Relaxed structures from a DFT study of Ga on Si's site at the C core of the basal 30° Shockley partial in SiC (P63mc)

They can include metastable forms and reference structures, such as a clean host or a free molecule. Learned potentials proposed many of the starting structures, and made any amorphous part.

The defect in the dipole's cell (C448GaSi447, charge +1), relaxed in r2SCAN:
896
Lattice="19.1785 -20.1684 -0.681 18.2296 20.1684 0.7312 0 0 12.3107" pbc="T T T"
C 20.726 -0.311 0.032
Si 17.138 0.31 0.042
Si 20.82 -2.201 0.146
C 15.395 -0.33 0.099
Ga 11.885 0.277 0.108
C 17.268 -17.957 0.182
Si 20.837 -17.332 0.188
C 20.885 -15.442 0.244
C 20.9 -5.352 0.249
Si 19.104 -4.729 0.236
C 19.06 -2.833 0.168
C 24.452 -2.792 0.201
Si 15.485 -2.215 0.201
Si 26.235 -2.17 0.235
C 15.552 -15.434 0.278
Si 19.116 -14.808 0.254
C 19.14 -12.914 0.288
C 24.5 -12.926 0.312
Si 15.588 -12.285 0.322
Si 20.927 -12.29 0.289
C 15.592 -10.405 0.325
C 20.932 -10.398 0.303
Si 17.37 -9.77 0.303
Si 22.714 -9.765 0.324
C 17.362 -7.88 0.288
C 22.707 -7.861 0.32
Si 15.581 -7.258 0.302
Si 20.918 -7.245 0.288
C 15.563 -5.376 0.277
Si 13.78 -4.748 0.316
Si 24.476 -4.703 0.285
C 13.741 -2.861 0.283
Si 10.244 -2.304 0.33
C 13.806 -12.904 0.362
C 10.256 -10.393 0.429
C 26.287 -10.402 0.384
Si 12.037 -9.771 0.377
Si 28.071 -9.774 0.449
C 12.033 -7.895 0.359
Si 10.253 -7.281 0.419
Si 26.284 -7.223 0.392
C 10.249 -5.416 0.423
C 26.282 -5.305 0.361
C 28.067 -7.856 0.473
Si 8.477 -4.785 0.497
Si 29.892 -4.71 0.532
C 8.479 -2.919 0.537
C 31.668 -5.347 0.587
C 29.926 -2.795 0.584
Si 4.999 -2.221 0.645
Si 8.666 0.242 0.567
C 3.216 -2.845 0.66
Si 31.747 -2.199 0.672
C 5.067 -0.327 0.743
C 31.844 -0.297 0.812
Si 3.324 0.312 0.771
Si 35.422 0.322 0.825
Si 30.129 0.377 0.866
C 3.422 2.203 0.867
Si 7.055 2.785 0.932
Si 33.748 2.85 0.95
C 8.843 2.117 0.982
C 30.208 2.246 1.011
C 7.087 4.688 0.992
Si 5.304 5.336 0.961
Si 7.111 7.858 1.039
Si 28.5 2.946 1.146
Si 10.699 5.298 1.118
Si 32.024 5.381 1.064
C 10.689 7.218 1.122
C 28.478 4.794 1.166
C 26.708 7.292 1.237
Si 12.473 7.851 1.205
Si 28.486 7.909 1.175
C 12.464 9.757 1.214
Si 24.925 10.402 1.23
C 24.928 12.279 1.225
Si 12.472 12.919 1.242
C 24.999 2.267 1.336
Si 12.509 2.792 1.339
C 12.503 4.702 1.267
C 23.182 4.756 1.332
Si 16.072 5.348 1.33
Si 26.704 5.423 1.25
C 16.052 7.247 1.285
C 21.384 7.266 1.314
Si 17.825 7.876 1.306
Si 23.15 7.901 1.289
C 17.817 9.767 1.293
C 23.149 9.776 1.268
Si 14.248 10.389 1.26
Si 19.595 10.4 1.293
C 14.252 12.294 1.277
C 19.602 12.293 1.299
Si 17.827 12.915 1.305
Si 23.158 12.911 1.27
C 17.85 14.806 1.334
C 23.173 14.791 1.299
Si 16.081 15.436 1.331
Si 21.41 15.432 1.333
C 14.336 2.187 1.427
C 19.71 2.216 1.439
Si 17.912 2.836 1.435
Si 23.208 2.877 1.388
C 17.866 4.726 1.364
Si 21.397 5.378 1.35
C 16.127 17.334 1.388
Si 17.923 17.963 1.408
Si 19.807 0.321 1.549
Si 25.091 0.394 1.489
C 17.996 19.859 1.486
C 18.067 -0.322 1.586
C 23.382 -0.295 1.558
Si 14.447 0.288 1.625
C 19.928 -17.959 1.712
Si 18.171 -17.327 1.729
C 16.398 -2.848 1.74
C 21.741 -2.82 1.706
Si 18.149 -2.21 1.695
Si 23.508 -2.189 1.707
C 18.214 -15.439 1.787
Si 16.451 -14.802 1.817
Si 21.795 -14.816 1.792
C 21.818 -12.916 1.826
Si 18.254 -12.288 1.832
Si 23.607 -12.297 1.849
C 18.26 -10.402 1.839
Si 20.039 -9.768 1.839
C 14.695 -7.883 1.85
C 20.032 -7.872 1.827
Si 18.247 -7.252 1.82
C 18.228 -5.365 1.786
C 23.585 -5.334 1.824
Si 16.439 -4.738 1.798
Si 21.782 -4.72 1.782
C 27.192 -2.741 1.838
Si 12.838 -2.236 1.835
C 12.727 -0.392 1.814
C 16.471 -12.913 1.852
Si 12.925 -12.272 1.912
C 12.926 -10.401 1.907
C 23.609 -10.397 1.869
Si 14.703 -9.769 1.867
Si 25.393 -9.766 1.914
C 25.388 -7.85 1.921
Si 12.913 -7.262 1.886
Si 23.597 -7.236 1.863
C 12.896 -5.381 1.872
Si 11.113 -4.75 1.944
Si 27.185 -4.681 1.91
Si 9.364 -9.771 1.977
C 9.362 -7.901 1.964
Si 7.589 -7.274 2.024
Si 28.966 -7.234 2.029
C 7.596 -5.405 2.048
C 28.973 -5.318 2.043
C 11.068 -2.833 1.951
Si 5.84 -4.748 2.104
Si 32.581 -4.725 2.149
Si 7.668 -2.26 2.113
Si 29.017 -2.187 2.115
C 5.874 -2.857 2.161
C 32.623 -2.822 2.209
Si 2.348 -2.208 2.209
C 7.826 -0.368 2.187
Si 34.43 -2.203 2.252
C 2.414 -0.314 2.287
C 29.15 -0.273 2.348
C 34.505 -0.306 2.347
Si 0.667 0.319 2.307
Si 6.03 0.285 2.27
Si 32.756 0.335 2.375
C 6.124 2.175 2.438
Si 4.347 2.818 2.423
C 32.842 2.22 2.482
C 4.393 4.713 2.483
Si 9.785 2.718 2.611
Si 31.106 2.875 2.555
C 9.792 4.645 2.621
C 31.124 4.752 2.607
Si 8.003 5.305 2.554
C 8.008 7.222 2.582
C 27.592 2.336 2.71
Si 29.371 5.418 2.692
C 29.373 7.288 2.701
Si 9.793 7.846 2.65
C 9.786 9.757 2.678
Si 11.569 10.389 2.743
Si 27.603 0.542 2.754
C 25.824 4.793 2.811
Si 13.395 5.333 2.801
C 13.378 7.238 2.762
C 24.042 7.283 2.827
Si 15.154 7.866 2.812
Si 25.814 7.909 2.782
C 15.144 9.762 2.805
C 20.485 9.771 2.831
C 25.815 9.776 2.761
Si 16.924 10.395 2.828
Si 22.26 10.405 2.812
C 11.568 12.302 2.767
C 16.93 12.293 2.84
C 22.266 12.291 2.812
Si 15.152 12.914 2.826
Si 20.495 12.916 2.838
C 11.609 2.131 2.896
C 22.358 2.231 2.946
Si 25.819 2.937 2.854
C 15.193 4.714 2.871
C 20.528 4.737 2.902
Si 18.74 5.362 2.895
Si 24.044 5.406 2.856
C 18.721 7.256 2.853
Si 20.49 7.887 2.85
C 15.174 14.81 2.854
C 20.515 14.802 2.867
Si 18.749 15.436 2.882
C 18.791 17.33 2.937
C 17.041 2.205 2.984
Si 15.232 2.82 2.951
Si 20.569 2.85 2.965
C 20.711 -0.312 3.106
C 26.039 -0.267 3.085
Si 17.157 0.309 3.104
Si 22.446 0.339 3.07
C 19.056 -2.835 3.247
Si 20.815 -2.202 3.225
C 15.428 -0.337 3.153
C 17.266 -17.956 3.257
Si 20.839 -17.333 3.263
C 20.887 -15.443 3.321
Si 19.117 -14.808 3.331
C 20.899 -5.354 3.327
Si 19.103 -4.73 3.314
C 24.445 -2.795 3.281
Si 15.495 -2.223 3.27
Si 26.225 -2.167 3.32
Si 11.818 0.243 3.318
C 15.551 -15.434 3.354
C 13.805 -12.903 3.439
C 19.14 -12.914 3.365
C 24.499 -12.924 3.389
Si 15.588 -12.284 3.398
Si 20.927 -12.291 3.366
C 15.593 -10.404 3.399
C 20.932 -10.399 3.38
Si 17.371 -9.771 3.379
Si 22.714 -9.767 3.402
C 12.033 -7.895 3.436
C 17.364 -7.881 3.363
C 22.706 -7.863 3.398
Si 15.584 -7.261 3.379
Si 20.917 -7.247 3.365
C 15.568 -5.382 3.352
C 26.28 -5.306 3.441
Si 13.786 -4.763 3.394
Si 24.473 -4.704 3.365
C 13.754 -2.886 3.353
C 10.256 -10.392 3.506
C 26.287 -10.404 3.461
Si 12.037 -9.771 3.452
Si 28.071 -9.774 3.526
Si 10.253 -7.283 3.487
Si 26.283 -7.224 3.471
C 10.249 -5.417 3.494
C 28.066 -7.856 3.551
Si 8.478 -4.788 3.585
Si 29.89 -4.703 3.613
C 8.475 -2.917 3.646
Si 10.235 -2.315 3.597
C 31.667 -5.344 3.665
C 3.217 -2.844 3.732
C 29.919 -2.786 3.666
Si 5.001 -2.221 3.715
Si 31.74 -2.194 3.751
C 5.08 -0.327 3.785
Si 3.33 0.311 3.827
Si 8.601 0.259 3.834
C 31.827 -0.292 3.892
Si 35.419 0.323 3.899
C 3.426 2.202 3.941
Si 30.1 0.38 3.987
Si 7.04 2.799 4.017
Si 33.745 2.851 4.026
Si 5.302 5.34 4.038
C 8.813 2.137 4.081
C 30.196 2.253 4.092
C 7.082 4.694 4.071
Si 32.023 5.382 4.141
Si 7.112 7.855 4.116
C 10.226 -0.508 4.168
Si 28.479 2.951 4.248
C 28.479 4.804 4.242
Si 10.701 5.292 4.192
C 10.691 7.212 4.198
C 12.505 4.689 4.33
Si 26.704 5.427 4.33
C 26.708 7.296 4.315
Si 12.473 7.851 4.283
Si 28.485 7.911 4.251
C 12.464 9.756 4.292
C 23.149 9.777 4.346
Si 14.248 10.389 4.337
Si 24.925 10.403 4.307
C 24.928 12.28 4.302
Si 12.471 12.921 4.32
Si 23.158 12.912 4.346
C 24.988 2.26 4.414
Si 12.535 2.791 4.422
C 17.866 4.725 4.443
C 23.18 4.756 4.41
Si 16.073 5.346 4.408
Si 21.397 5.378 4.428
C 16.053 7.246 4.363
C 21.383 7.266 4.392
Si 17.825 7.876 4.384
Si 23.149 7.902 4.367
C 17.817 9.766 4.37
Si 19.595 10.4 4.371
C 14.251 12.294 4.355
C 19.602 12.293 4.377
Si 17.827 12.915 4.383
C 17.85 14.806 4.411
C 23.173 14.792 4.372
Si 16.081 15.437 4.408
Si 21.411 15.432 4.409
C 14.36 2.189 4.5
C 19.708 2.215 4.519
Si 17.911 2.835 4.514
Si 23.208 2.874 4.466
C 16.127 17.335 4.463
Si 17.922 17.963 4.484
C 23.351 -0.294 4.619
Si 19.801 0.32 4.631
Si 25.068 0.374 4.569
C 17.994 19.859 4.562
C 18.057 -0.321 4.67
Si 14.543 0.292 4.675
C 19.931 -17.96 4.788
Si 18.171 -17.328 4.805
C 16.392 -2.846 4.821
C 21.734 -2.824 4.782
Si 18.146 -2.21 4.775
Si 23.496 -2.185 4.782
C 12.857 -0.37 4.785
C 18.214 -15.44 4.864
Si 16.45 -14.802 4.894
Si 21.791 -14.813 4.871
C 16.47 -12.912 4.929
C 21.816 -12.914 4.904
Si 18.254 -12.289 4.909
Si 23.607 -12.297 4.927
C 18.259 -10.402 4.917
C 23.609 -10.397 4.947
Si 14.708 -9.775 4.945
Si 20.039 -9.769 4.917
C 14.706 -7.896 4.927
C 20.031 -7.873 4.905
Si 18.246 -7.253 4.898
Si 23.596 -7.238 4.941
C 18.226 -5.366 4.864
C 23.582 -5.338 4.902
Si 16.437 -4.739 4.877
Si 21.78 -4.722 4.86
C 27.192 -2.739 4.914
Si 12.88 -2.263 4.894
Si 12.926 -12.269 4.989
C 12.928 -10.398 4.984
Si 25.393 -9.766 4.991
C 9.365 -7.892 5.042
C 25.388 -7.85 4.999
Si 12.93 -7.286 4.965
C 12.929 -5.425 4.952
Si 11.155 -4.836 5.021
Si 27.186 -4.675 4.989
C 11.171 -3.01 5.024
Si 9.365 -9.767 5.055
Si 7.588 -7.275 5.103
Si 28.966 -7.232 5.106
C 7.589 -5.406 5.126
C 28.973 -5.318 5.121
Si 5.829 -4.754 5.182
Si 32.582 -4.725 5.225
C 5.842 -2.87 5.239
Si 7.605 -2.25 5.196
Si 29.015 -2.159 5.208
C 32.627 -2.823 5.282
Si 2.355 -2.208 5.286
Si 34.431 -2.202 5.326
C 7.615 -0.358 5.289
C 2.432 -0.313 5.361
C 34.512 -0.305 5.418
Si 0.674 0.318 5.381
Si 5.931 0.302 5.362
Si 32.767 0.336 5.448
C 29.141 -0.257 5.474
C 6.1 2.188 5.519
Si 4.336 2.83 5.504
C 32.843 2.222 5.556
Si 31.104 2.876 5.632
C 4.387 4.72 5.561
Si 8.005 5.306 5.633
Si 9.802 2.735 5.684
C 9.797 4.652 5.699
C 31.125 4.755 5.684
C 8.008 7.221 5.66
Si 9.794 7.844 5.728
C 27.585 2.376 5.782
Si 29.374 5.429 5.764
C 13.375 7.23 5.838
C 29.376 7.296 5.777
C 9.787 9.756 5.755
C 25.816 9.78 5.839
Si 11.569 10.39 5.82
C 11.568 12.303 5.845
C 10.245 -0.516 5.904
Si 25.829 2.94 5.918
C 25.819 4.8 5.887
Si 13.391 5.322 5.88
Si 24.044 5.408 5.933
C 18.722 7.256 5.931
C 24.041 7.286 5.904
Si 15.152 7.864 5.889
Si 20.49 7.887 5.928
Si 25.814 7.912 5.859
C 15.143 9.76 5.883
C 20.486 9.772 5.909
Si 16.924 10.394 5.906
Si 22.261 10.406 5.89
C 16.93 12.292 5.917
C 22.267 12.292 5.889
Si 15.152 12.914 5.903
Si 20.495 12.917 5.915
C 15.175 14.81 5.931
C 20.516 14.803 5.944
C 11.639 2.154 5.957
C 22.361 2.23 6.026
Si 15.232 2.819 6.036
Si 20.572 2.85 6.044
C 15.191 4.713 5.951
C 20.529 4.737 5.98
Si 18.742 5.362 5.973
Si 18.75 15.437 5.959
C 18.794 17.332 6.013
C 25.947 -0.286 6.09
Si 22.449 0.337 6.144
Si 27.581 0.559 6.139
C 17.04 2.205 6.066
C 20.715 -0.314 6.187
Si 11.873 0.261 6.218
Si 17.151 0.309 6.199
C 17.267 -17.957 6.333
Si 20.836 -17.333 6.342
C 19.058 -2.836 6.324
Si 20.816 -2.203 6.302
C 15.408 -0.333 6.255
C 15.551 -15.434 6.432
C 20.885 -15.442 6.398
Si 19.116 -14.808 6.409
C 19.14 -12.914 6.443
Si 20.926 -12.291 6.444
C 17.364 -7.88 6.443
Si 20.918 -7.247 6.443
C 15.565 -5.379 6.433
C 20.899 -5.355 6.405
Si 19.104 -4.731 6.392
Si 24.47 -4.705 6.441
C 13.748 -2.868 6.441
C 24.432 -2.803 6.355
Si 15.495 -2.221 6.358
Si 26.203 -2.15 6.374
C 13.805 -12.903 6.517
C 24.501 -12.927 6.467
Si 15.587 -12.284 6.478
C 15.593 -10.405 6.48
C 20.932 -10.399 6.458
C 26.288 -10.404 6.539
Si 12.037 -9.772 6.532
Si 17.37 -9.771 6.458
Si 22.714 -9.766 6.479
C 12.033 -7.896 6.515
C 22.706 -7.863 6.476
Si 15.583 -7.26 6.458
Si 26.284 -7.221 6.548
C 26.279 -5.302 6.519
Si 13.782 -4.756 6.474
Si 10.253 -2.317 6.496
C 10.257 -10.392 6.584
Si 28.071 -9.773 6.603
C 28.066 -7.855 6.628
Si 10.253 -7.283 6.575
C 10.249 -5.416 6.58
C 31.671 -5.347 6.742
Si 8.48 -4.782 6.652
Si 29.895 -4.704 6.688
C 8.486 -2.907 6.691
C 29.935 -2.797 6.739
Si 8.666 0.246 6.744
C 3.216 -2.844 6.815
Si 4.998 -2.221 6.801
Si 31.754 -2.194 6.826
C 5.068 -0.327 6.896
Si 3.323 0.312 6.924
C 31.874 -0.295 6.966
Si 35.42 0.322 6.974
Si 30.149 0.355 7.037
C 3.422 2.202 7.021
C 8.846 2.114 7.141
Si 7.053 2.784 7.089
Si 33.746 2.85 7.102
C 7.089 4.685 7.148
Si 5.305 5.335 7.116
C 30.202 2.247 7.166
Si 32.023 5.382 7.218
Si 7.113 7.856 7.194
Si 28.486 2.984 7.296
C 28.49 4.83 7.319
Si 10.699 5.293 7.276
C 10.691 7.213 7.277
Si 28.486 7.911 7.33
C 12.499 4.685 7.413
Si 26.708 5.43 7.402
C 16.054 7.247 7.439
C 26.708 7.299 7.392
Si 12.473 7.852 7.359
Si 23.15 7.902 7.445
C 12.464 9.757 7.368
C 17.818 9.766 7.448
C 23.149 9.777 7.424
Si 14.248 10.388 7.415
Si 19.595 10.401 7.449
Si 24.925 10.403 7.386
C 14.252 12.293 7.433
C 24.928 12.28 7.38
Si 12.473 12.92 7.397
Si 23.158 12.911 7.425
C 25.001 2.255 7.49
Si 12.522 2.782 7.515
Si 23.218 2.871 7.544
C 17.868 4.726 7.52
C 23.183 4.754 7.488
Si 16.074 5.348 7.487
Si 21.399 5.376 7.507
C 21.384 7.265 7.47
Si 17.826 7.876 7.462
C 19.602 12.293 7.454
Si 17.827 12.915 7.46
C 17.85 14.806 7.488
C 23.172 14.792 7.454
Si 16.081 15.437 7.485
Si 21.41 15.432 7.489
C 16.126 17.335 7.54
Si 25.07 0.361 7.628
C 14.343 2.188 7.582
C 19.711 2.216 7.597
Si 17.914 2.837 7.592
Si 17.922 17.963 7.561
C 17.995 19.859 7.636
C 18.075 -0.322 7.744
C 23.353 -0.298 7.713
Si 19.812 0.321 7.709
Si 14.453 0.293 7.766
C 19.927 -17.959 7.866
Si 18.169 -17.328 7.883
C 18.213 -15.44 7.942
Si 21.794 -14.816 7.947
C 18.229 -5.366 7.942
Si 21.78 -4.722 7.939
C 16.403 -2.849 7.895
C 21.735 -2.824 7.863
Si 18.153 -2.211 7.852
Si 23.498 -2.188 7.861
C 12.663 -0.352 7.851
Si 16.45 -14.802 7.972
C 16.47 -12.913 8.007
C 21.817 -12.916 7.981
Si 18.253 -12.289 7.987
Si 23.607 -12.296 8.004
C 18.26 -10.403 7.995
C 23.609 -10.397 8.024
Si 14.704 -9.769 8.023
Si 20.039 -9.769 7.994
C 14.695 -7.883 8.005
C 20.032 -7.873 7.984
Si 12.913 -7.265 8.041
Si 18.248 -7.253 7.976
Si 23.597 -7.236 8.02
C 12.895 -5.386 8.026
C 23.583 -5.336 7.982
Si 16.442 -4.74 7.954
C 27.206 -2.72 7.981
Si 12.831 -2.232 7.973
Si 12.926 -12.27 8.068
C 12.928 -10.399 8.063
Si 9.364 -9.771 8.133
Si 25.393 -9.765 8.068
C 9.362 -7.901 8.12
C 25.388 -7.849 8.076
Si 11.115 -4.755 8.103
Si 27.191 -4.665 8.061
C 11.069 -2.835 8.109
Si 7.589 -7.273 8.179
Si 28.966 -7.231 8.183
C 7.597 -5.402 8.201
C 28.975 -5.318 8.197
Si 5.838 -4.748 8.259
Si 32.583 -4.727 8.303
C 5.872 -2.856 8.315
Si 7.665 -2.257 8.272
Si 29.051 -2.169 8.279
C 7.817 -0.366 8.343
C 32.63 -2.825 8.364
Si 2.346 -2.208 8.364
Si 34.434 -2.203 8.407
C 2.411 -0.314 8.439
Si 6.023 0.287 8.426
C 34.521 -0.307 8.502
Si 0.663 0.319 8.46
Si 32.776 0.332 8.53
Si 27.647 0.554 8.517
C 29.28 -0.292 8.574
C 6.121 2.175 8.594
C 32.848 2.22 8.635
Si 4.345 2.818 8.579
C 4.392 4.713 8.638
Si 31.108 2.873 8.702
Si 8.002 5.306 8.712
C 8.007 7.223 8.738
Si 9.785 2.722 8.777
C 9.791 4.648 8.778
C 31.126 4.753 8.763
Si 29.376 5.428 8.846
Si 9.793 7.847 8.805
C 9.786 9.758 8.831
C 27.625 2.372 8.863
C 13.377 7.238 8.911
C 29.376 7.296 8.861
Si 25.815 7.909 8.937
C 25.815 9.777 8.917
Si 11.569 10.39 8.898
C 11.569 12.302 8.922
Si 25.854 2.932 8.988
C 15.192 4.715 9.025
C 25.829 4.794 8.961
Si 13.394 5.334 8.953
Si 24.05 5.404 9.008
C 18.722 7.256 9.009
C 24.043 7.283 8.982
Si 15.154 7.866 8.965
Si 20.49 7.887 9.006
C 15.144 9.762 8.96
C 20.485 9.771 8.987
Si 16.925 10.394 8.984
Si 22.26 10.405 8.967
C 16.931 12.293 8.995
C 22.266 12.291 8.967
Si 15.153 12.913 8.981
Si 20.495 12.916 8.993
C 15.177 14.809 9.009
C 20.514 14.802 9.022
Si 18.749 15.436 9.037
C 11.608 2.136 9.053
C 17.041 2.206 9.139
C 22.364 2.23 9.104
Si 15.232 2.82 9.114
Si 20.573 2.85 9.122
C 20.529 4.736 9.058
Si 18.741 5.361 9.052
C 18.789 17.33 9.091
C 26.078 -0.245 9.199
Si 22.456 0.339 9.229
C 15.425 -0.334 9.289
C 20.718 -0.312 9.274
Si 17.156 0.31 9.253
C 17.268 -17.958 9.413
Si 20.837 -17.333 9.418
C 19.058 -2.834 9.406
C 24.454 -2.788 9.43
Si 15.492 -2.221 9.42
Si 20.817 -2.202 9.383
C 15.552 -15.435 9.511
C 20.886 -15.442 9.476
Si 19.116 -14.808 9.486
C 19.14 -12.914 9.521
C 24.498 -12.923 9.544
Si 20.927 -12.29 9.522
C 20.932 -10.398 9.536
Si 17.37 -9.771 9.535
C 17.364 -7.881 9.519
Si 15.583 -7.261 9.535
Si 20.918 -7.246 9.522
C 15.567 -5.381 9.507
C 20.899 -5.353 9.485
Si 13.785 -4.759 9.542
Si 19.104 -4.729 9.471
Si 24.478 -4.697 9.516
C 13.752 -2.883 9.489
Si 26.236 -2.135 9.451
Si 11.8 0.244 9.469
C 13.806 -12.904 9.596
Si 15.588 -12.285 9.554
C 15.593 -10.405 9.555
C 26.287 -10.402 9.615
Si 12.037 -9.771 9.609
Si 22.714 -9.766 9.557
C 12.033 -7.895 9.592
C 22.706 -7.862 9.554
Si 10.253 -7.283 9.643
Si 26.285 -7.22 9.624
C 10.247 -5.418 9.65
C 26.284 -5.301 9.592
C 10.257 -10.393 9.664
Si 28.071 -9.773 9.681
C 28.067 -7.855 9.705
Si 8.476 -4.788 9.741
C 31.672 -5.351 9.82
Si 29.897 -4.713 9.767
C 8.47 -2.92 9.801
C 29.939 -2.809 9.823
Si 10.228 -2.312 9.757
C 3.215 -2.844 9.886
Si 4.998 -2.22 9.871
Si 31.756 -2.196 9.909
C 5.069 -0.326 9.937
Si 3.323 0.312 9.98
Si 8.591 0.261 9.992
C 31.878 -0.297 10.059
Si 35.423 0.321 10.058
Si 30.153 0.36 10.094
C 3.423 2.203 10.096
C 8.808 2.142 10.238
C 30.22 2.241 10.248
Si 7.038 2.801 10.174
Si 33.748 2.849 10.18
C 7.079 4.698 10.227
Si 5.3 5.341 10.194
C 10.204 -0.515 10.317
Si 32.024 5.381 10.295
Si 7.111 7.859 10.271
Si 28.507 2.95 10.361
C 28.488 4.804 10.403
Si 10.699 5.301 10.35
C 10.69 7.219 10.352
Si 12.473 7.852 10.436
Si 28.487 7.91 10.409
C 12.465 9.757 10.446
C 12.506 4.708 10.476
Si 26.711 5.423 10.479
C 16.052 7.246 10.518
C 21.385 7.266 10.547
C 26.709 7.293 10.47
Si 17.825 7.876 10.54
Si 23.151 7.901 10.522
C 17.817 9.766 10.526
C 23.149 9.776 10.502
Si 14.249 10.388 10.492
Si 19.595 10.4 10.527
Si 24.925 10.403 10.463
C 14.253 12.293 10.51
C 19.602 12.293 10.532
C 24.928 12.28 10.456
Si 12.474 12.918 10.475
Si 17.827 12.915 10.539
Si 23.158 12.912 10.501
C 23.172 14.792 10.527
C 25.006 2.27 10.563
Si 12.524 2.811 10.587
Si 23.217 2.876 10.618
C 17.865 4.725 10.598
C 23.184 4.756 10.565
Si 16.071 5.346 10.565
Si 21.399 5.377 10.583
C 17.85 14.806 10.567
Si 16.082 15.436 10.563
Si 21.41 15.432 10.564
C 16.127 17.334 10.621
Si 17.923 17.963 10.641
Si 25.116 0.396 10.68
C 14.353 2.192 10.654
C 19.708 2.215 10.675
Si 17.91 2.834 10.67
C 17.997 19.859 10.72
C 12.88 -0.401 10.837
C 18.052 -0.32 10.825
C 23.399 -0.292 10.79
Si 14.528 0.288 10.815
Si 19.8 0.321 10.789
C 19.931 -17.96 10.945
C 21.746 -2.818 10.939
Si 18.143 -2.208 10.93
Si 23.514 -2.186 10.935
Si 18.171 -17.329 10.962
C 18.215 -15.44 11.02
Si 21.79 -14.811 11.026
C 18.225 -5.364 11.02
Si 16.435 -4.736 11.032
Si 21.784 -4.719 11.015
C 16.388 -2.843 10.974
Si 12.876 -2.246 11.033
Si 16.451 -14.802 11.05
C 16.47 -12.912 11.085
C 21.816 -12.913 11.059
Si 12.925 -12.272 11.146
Si 18.254 -12.288 11.065
Si 23.606 -12.296 11.082
C 12.927 -10.4 11.14
C 18.259 -10.402 11.073
C 23.609 -10.396 11.102
Si 14.708 -9.775 11.101
Si 20.039 -9.768 11.072
Si 25.394 -9.765 11.146
C 14.706 -7.896 11.083
C 20.03 -7.872 11.061
Si 12.93 -7.283 11.119
Si 18.245 -7.252 11.053
Si 23.598 -7.235 11.096
C 12.929 -5.422 11.103
C 23.587 -5.333 11.056
Si 27.188 -4.675 11.139
C 27.2 -2.733 11.064
Si 9.365 -9.767 11.211
C 9.364 -7.893 11.198
C 25.389 -7.848 11.153
Si 11.155 -4.831 11.176
C 11.171 -3.01 11.174
Si 7.588 -7.276 11.258
Si 28.966 -7.234 11.262
C 7.588 -5.409 11.281
C 28.973 -5.322 11.275
Si 5.829 -4.754 11.337
Si 29.028 -2.186 11.342
Si 32.583 -4.728 11.381
C 5.839 -2.87 11.394
C 32.63 -2.827 11.444
Si 2.355 -2.209 11.442
Si 7.603 -2.248 11.355
C 7.589 -0.356 11.435
Si 34.434 -2.204 11.486
C 2.432 -0.313 11.518
Si 0.674 0.318 11.54
Si 5.917 0.306 11.513
C 29.181 -0.278 11.583
C 34.52 -0.307 11.585
Si 32.777 0.333 11.606
C 6.095 2.192 11.674
C 32.851 2.219 11.717
Si 4.333 2.832 11.659
C 4.385 4.722 11.716
Si 9.806 2.758 11.843
Si 31.115 2.875 11.779
C 31.127 4.752 11.842
Si 8 5.317 11.788
C 8.003 7.23 11.815
Si 27.621 0.54 11.901
C 27.603 2.336 11.931
C 9.783 4.676 11.853
Si 29.375 5.42 11.922
C 29.375 7.289 11.939
Si 9.792 7.847 11.883
C 9.787 9.758 11.91
C 10.178 -0.546 12.031
C 25.828 4.792 12.041
Si 13.389 5.328 12.036
C 13.375 7.235 11.993
Si 15.152 7.865 12.044
Si 25.816 7.909 12.014
C 15.144 9.761 12.038
C 25.816 9.777 11.994
Si 11.57 10.389 11.976
Si 22.261 10.406 12.045
C 11.569 12.302 12
C 22.268 12.292 12.045
C 11.614 2.268 12.101
Si 25.829 2.937 12.074
C 15.189 4.713 12.106
C 20.53 4.736 12.134
Si 18.741 5.361 12.128
Si 24.047 5.405 12.087
C 18.722 7.256 12.086
C 24.044 7.282 12.06
Si 20.49 7.887 12.083
C 20.486 9.771 12.064
Si 16.924 10.394 12.061
C 16.931 12.292 12.073
Si 15.153 12.913 12.059
Si 20.495 12.917 12.071
C 15.176 14.808 12.087
C 20.516 14.803 12.1
Si 18.75 15.436 12.115
C 17.036 2.206 12.221
C 22.366 2.231 12.178
Si 15.225 2.815 12.191
Si 20.572 2.85 12.197
C 18.794 17.331 12.17
C 26.069 -0.263 12.325
Si 22.466 0.341 12.301
